Relaxed structures: F-43m GaP(100) on P63mc GaN(11-20)

2 cells of GaP(100) on 1 of GaN(11-20), with [001] along [0001]; the film is strained by +1.4% and −4.6% in the plane and +1.7% along its normal. The learned potential PET-MAD placed the film on the substrate, for up to three pairs of terminations. DFT then relaxed up to 6 Å on each side of the interface, with the rest of the substrate held and the rest of the film rigid, and the same atoms of each slab alone.

The strained slab of F-43m GaP(100) alone (14 Ga and 14 P atoms), relaxed in r2SCAN+rVV10:
28
Lattice="5.1828 0 0 0 5.512 0 0 0 30.24" pbc="T T F"
Ga 1.983 5.286 6.522
P 3.489 1.335 6.738
P 0.479 3.724 6.739
Ga 1.985 2.53 8.19
Ga 4.576 5.286 8.223
P 0.698 1.155 9.604
P 3.272 3.905 9.603
Ga 4.576 2.529 10.979
Ga 1.985 5.285 10.985
P 3.281 1.151 12.362
P 0.69 3.907 12.362
Ga 1.985 2.529 13.743
Ga 4.577 5.285 13.743
P 0.69 1.151 15.124
P 3.281 3.907 15.124
Ga 4.577 2.529 16.505
Ga 1.985 5.285 16.505
P 3.281 1.151 17.886
P 0.69 3.907 17.886
Ga 1.989 2.531 19.272
Ga 4.58 5.286 19.261
P 0.68 1.155 20.636
P 3.292 3.91 20.638
Ga 1.985 5.29 22.025
Ga 4.578 2.531 22.057
P 3.071 1.342 23.505
P 0.895 3.73 23.506
Ga 4.568 5.287 23.651

The interface (38 Ga, 24 N and 14 P atoms), relaxed in r2SCAN+rVV10:
76
Lattice="5.1828 0 0 0 5.512 0 0 0 51.2" pbc="T T F"
N 3.25 0.934 6.722
N 0.658 4.575 6.723
Ga 2.465 4.783 6.949
Ga 5.057 0.725 6.951
N 0.642 1.835 8.31
Ga 2.592 1.857 8.271
N 3.233 3.675 8.309
Ga 5.181 3.653 8.271
N 3.223 0.927 9.899
Ga 5.177 0.911 9.927
N 0.632 4.583 9.899
Ga 2.586 4.6 9.927
N 0.639 1.837 11.494
Ga 2.591 1.837 11.494
Ga 0 3.675 11.494
N 3.23 3.675 11.494
Ga 0 0.919 13.085
N 3.23 0.919 13.085
N 0.639 4.593 13.085
Ga 2.591 4.593 13.085
N 0.639 1.837 14.676
Ga 2.591 1.837 14.676
Ga 0 3.675 14.676
N 3.23 3.675 14.676
Ga 0 0.919 16.267
N 3.23 0.919 16.267
N 0.639 4.593 16.267
Ga 2.591 4.593 16.267
N 0.639 1.837 17.858
Ga 2.591 1.837 17.858
Ga 0 3.675 17.858
N 3.23 3.675 17.858
Ga 5.18 0.908 19.428
N 0.638 4.59 19.432
N 3.229 0.925 19.46
Ga 2.589 4.598 19.453
N 0.649 1.829 21.002
Ga 5.169 3.653 20.997
Ga 2.597 1.853 21.061
N 3.221 3.692 21.063
Ga 0.013 0.899 22.557
N 0.615 4.548 22.564
N 3.26 0.952 22.662
Ga 2.56 4.631 22.656
N 0.774 1.707 24.177
Ga 5.067 3.828 24.233
N 3.117 3.784 24.32
Ga 2.748 1.86 24.354
P 0.526 0.368 25.34
Ga 2.241 4.43 26.036
Ga 4.101 1.517 26.489
P 0.615 2.939 27.472
P 3.174 5.479 27.88
Ga 1.782 1.479 28.993
Ga 4.59 4.152 29.103
P 3.181 2.787 30.404
P 0.602 0.085 30.463
Ga 4.479 1.434 31.816
Ga 1.888 4.19 31.816
P 3.184 0.056 33.197
P 0.593 2.812 33.197
Ga 1.888 1.434 34.578
Ga 4.479 4.19 34.578
P 0.593 0.056 35.959
P 3.184 2.812 35.959
Ga 4.479 1.434 37.34
Ga 1.888 4.19 37.34
P 3.181 0.059 38.728
P 0.593 2.811 38.7
Ga 1.877 1.462 40.099
Ga 4.489 4.165 40.086
P 0.59 0.05 41.461
P 3.187 2.818 41.522
Ga 4.177 1.11 42.799
Ga 2.196 4.514 42.81
P 3.137 0.111 44.505

The strained slab of F-43m GaP(100) alone (14 Ga and 14 P atoms), relaxed in r2SCAN+rVV10:
28
Lattice="5.1828 0 0 0 5.512 0 0 0 33.6" pbc="T T F"
P 0.565 0.024 6.867
Ga 4.771 1.066 8.569
Ga 1.553 4.501 8.567
P 0.572 2.783 9.847
P 3.162 0.027 9.921
Ga 1.867 1.425 11.282
Ga 4.457 4.139 11.281
P 0.573 0.024 12.654
P 3.164 2.78 12.665
Ga 4.46 1.402 14.038
Ga 1.868 4.158 14.038
P 3.164 0.024 15.419
P 0.573 2.78 15.419
Ga 1.868 1.402 16.8
Ga 4.46 4.158 16.8
P 0.573 0.024 18.181
P 3.164 2.78 18.181
Ga 4.46 1.402 19.562
Ga 1.868 4.158 19.562
P 3.161 0.027 20.95
P 0.573 2.779 20.922
Ga 1.857 1.43 22.321
Ga 4.469 4.133 22.308
P 0.57 0.018 23.683
P 3.167 2.786 23.744
Ga 4.157 1.078 25.021
Ga 2.176 4.482 25.032
P 3.117 0.079 26.728
